Relaxed surfaces of Ag2SiTe2Se (Cmc21)

Miller indices refer to the conventional cell with roughly a = 13.2 Å, b = 7.6 Å, c = 7.0 Å. A slab's termination, or an adsorbate's site, needn't be the most stable one. Unless it was free, the lattice is the bulk crystal's, which may come from another functional.

A (100) slab (8 Ag, 4 Se, 4 Si and 8 Te atoms), relaxed in RPBE:
24
Lattice="7.0668 0 0 0 7.6973 0 0 0 25.3492" pbc="T T F"
Te 0.739 1.65 7.136
Te 4.272 6.047 7.136
Ag 3.248 0.804 7.929
Ag 6.782 6.893 7.929
Si 0.175 2.742 9.315
Si 3.709 4.955 9.315
Se 4.728 2.793 9.353
Se 1.194 4.904 9.353
Ag 3.595 1.241 11.36
Te 0.798 1.494 11.416
Te 4.331 6.203 11.416
Ag 0.062 6.456 11.36
Te 4.331 2.354 13.933
Te 0.798 5.343 13.933
Ag 0.062 2.608 13.989
Ag 3.595 5.089 13.989
Se 1.194 1.056 15.996
Si 3.709 1.106 16.034
Si 0.175 6.591 16.034
Se 4.728 6.642 15.996
Ag 6.782 3.044 17.42
Ag 3.248 4.653 17.42
Te 4.272 2.199 18.213
Te 0.739 5.499 18.213

A (100) slab with H added as an adsorbate (8 Ag, 1 H, 4 Se, 4 Si and 8 Te atoms), relaxed in RPBE with the first 16 atoms held:
25
Lattice="7.0668 0 0 0 7.6973 0 0 0 25.3492" pbc="T T F"
Te 0.739 1.65 5.886
Te 4.272 6.047 5.886
Ag 3.248 0.804 6.679
Ag 6.782 6.893 6.679
Si 0.175 2.742 8.065
Se 4.728 2.793 8.103
Se 1.194 4.904 8.103
Si 3.709 4.955 8.065
Ag 3.595 1.241 10.11
Ag 0.062 6.456 10.11
Te 0.798 1.494 10.166
Te 4.331 6.203 10.166
Te 4.331 2.354 12.683
Ag 0.062 2.608 12.739
Ag 3.595 5.089 12.739
Te 0.798 5.343 12.683
Si 0.045 6.627 14.693
Se 4.648 6.717 14.675
Se 0.941 1.071 14.836
Si 3.513 1.142 14.779
Ag 4.004 4.516 15.871
Ag 6.634 2.929 16.287
H 2.237 5.18 16.6
Te 0.56 5.461 16.979
Te 4.09 2.111 17.08

A (100) slab with H added as an adsorbate (8 Ag, 1 H, 4 Se, 4 Si and 8 Te atoms), relaxed in RPBE with the first 16 atoms held:
25
Lattice="7.0668 0 0 0 7.6973 0 0 0 25.3492" pbc="T T F"
Te 0.739 1.65 5.886
Te 4.272 6.047 5.886
Ag 3.248 0.804 6.679
Ag 6.782 6.893 6.679
Si 0.175 2.742 8.065
Se 4.728 2.793 8.103
Se 1.194 4.904 8.103
Si 3.709 4.955 8.065
Ag 3.595 1.241 10.11
Ag 0.062 6.456 10.11
Te 0.798 1.494 10.166
Te 4.331 6.203 10.166
Te 4.331 2.354 12.683
Ag 0.062 2.608 12.739
Ag 3.595 5.089 12.739
Te 0.798 5.343 12.683
Se 4.737 6.739 14.717
Se 1.218 1.068 14.78
Si 3.684 1.087 14.792
Si 0.905 6.429 14.985
H 2.421 6.224 15.087
Ag 6.831 2.875 16.266
Ag 3.166 4.763 16.352
Te 4.217 2.278 16.957
Te 0.446 5.392 17.229

A (100) slab with H added as an adsorbate (8 Ag, 1 H, 4 Se, 4 Si and 8 Te atoms, net moment 0.7 μB), relaxed in RPBE with the first 16 atoms held:
25
Lattice="7.0668 0 0 0 7.6973 0 0 0 25.3492" pbc="T T F"
Te 0.739 1.65 5.886
Te 4.272 6.047 5.886
Ag 3.248 0.804 6.679
Ag 6.782 6.893 6.679
Si 0.175 2.742 8.065
Se 4.728 2.793 8.103
Se 1.194 4.904 8.103
Si 3.709 4.955 8.065
Ag 3.595 1.241 10.11
Ag 0.062 6.456 10.11
Te 0.798 1.494 10.166
Te 4.331 6.203 10.166
Te 4.331 2.354 12.683
Ag 0.062 2.608 12.739
Ag 3.595 5.089 12.739
Te 0.798 5.343 12.683
Se 1.247 1.084 14.795
Si 3.713 1.106 14.815
Se 4.787 6.76 14.754
H 2.431 6.223 14.995
Si 0.924 6.446 14.969
Ag 6.861 2.895 16.29
Ag 3.385 4.884 16.351
Te 4.252 2.311 16.976
Te 0.621 5.37 17.227

A (100) slab (8 Ag, 4 Se, 4 Si and 8 Te atoms), relaxed in r2SCAN+rVV10:
24
Lattice="6.772 0 0 0 7.3962 0 0 0 24.9678" pbc="T T F"
Te 0.74 1.612 7.026
Te 4.125 5.785 7.026
Ag 3.097 0.692 8.051
Ag 6.483 6.704 8.051
Si 0.154 2.63 9.176
Se 4.507 2.644 9.236
Se 1.121 4.752 9.236
Si 3.54 4.766 9.176
Ag 3.469 1.158 11.154
Ag 0.083 6.239 11.154
Te 0.763 1.485 11.285
Te 4.149 5.911 11.285
Te 4.149 2.213 13.683
Te 0.763 5.183 13.683
Ag 0.083 2.54 13.814
Ag 3.469 4.856 13.814
Se 1.121 1.054 15.732
Se 4.507 6.342 15.732
Si 3.54 1.068 15.792
Si 0.154 6.328 15.792
Ag 6.483 3.006 16.917
Ag 3.097 4.39 16.917
Te 4.125 2.087 17.941
Te 0.74 5.31 17.941

A (010) slab (12 Ag, 6 Se, 6 Si and 12 Te atoms), relaxed in r2SCAN+rVV10 with the first 12 atoms held:
36
Lattice="6.772 0 0 0 12.9038 0 0 0 23.4011" pbc="T T F"
Se 1.057 6.452 10.898
Si 3.459 6.452 10.911
Ag 3.4 1.892 10.988
Ag 3.4 11.012 10.988
Te 0.704 2.058 11.345
Te 0.704 10.846 11.345
Te 4.09 4.394 12.056
Te 4.09 8.51 12.056
Ag 0.014 4.56 12.413
Ag 0.014 8.344 12.413
Si 0.073 0 12.49
Se 4.443 0 12.503
Se 1.189 0 6.979
Te 0.479 4.489 7.298
Te 0.479 8.415 7.298
Si 3.125 0 7.979
Ag 2.965 4.133 8.242
Ag 2.965 8.77 8.242
Te 4.513 1.959 8.394
Te 4.513 10.945 8.394
Ag 0.682 2.044 8.602
Ag 0.682 10.86 8.602
Si 0.031 6.452 8.726
Se 4.307 6.452 8.759
Se 0.921 0 14.642
Si 3.417 0 14.675
Ag 4.068 4.408 14.799
Ag 4.068 8.496 14.799
Te 1.127 4.493 15.007
Te 1.127 8.411 15.007
Ag 6.351 2.319 15.159
Ag 6.351 10.585 15.159
Si 6.511 6.452 15.422
Te 3.865 1.963 16.103
Te 3.865 10.941 16.103
Se 4.575 6.452 16.422

A (100) slab (12 Ag, 6 Se, 6 Si and 12 Te atoms), relaxed in r2SCAN+rVV10 with the first 12 atoms held:
36
Lattice="6.772 0 0 0 7.3962 0 0 0 31.4198" pbc="T T F"
Te 4.09 2.204 13.652
Te 0.704 5.192 13.652
Ag 0.014 2.562 13.818
Ag 3.4 4.835 13.818
Se 1.057 1.047 15.71
Si 3.459 1.06 15.71
Si 0.073 6.336 15.71
Se 4.443 6.35 15.71
Ag 0.014 2.562 17.602
Ag 3.4 4.835 17.602
Te 4.09 2.204 17.768
Te 0.704 5.192 17.768
Te 0.687 1.617 6.996
Te 4.073 5.779 6.996
Ag 3.042 0.686 8.016
Ag 6.428 6.71 8.016
Si 0.101 2.633 9.147
Si 3.487 4.764 9.147
Se 4.453 2.639 9.206
Se 1.067 4.757 9.206
Ag 3.416 1.138 11.111
Ag 0.03 6.259 11.111
Te 0.713 1.501 11.265
Te 4.099 5.895 11.265
Te 0.713 1.501 20.155
Te 4.099 5.895 20.155
Ag 3.416 1.138 20.308
Ag 0.03 6.259 20.308
Se 4.453 2.639 22.213
Se 1.067 4.757 22.213
Si 0.101 2.633 22.273
Si 3.487 4.764 22.273
Ag 3.042 0.686 23.403
Ag 6.428 6.71 23.403
Te 0.687 1.617 24.423
Te 4.073 5.779 24.423
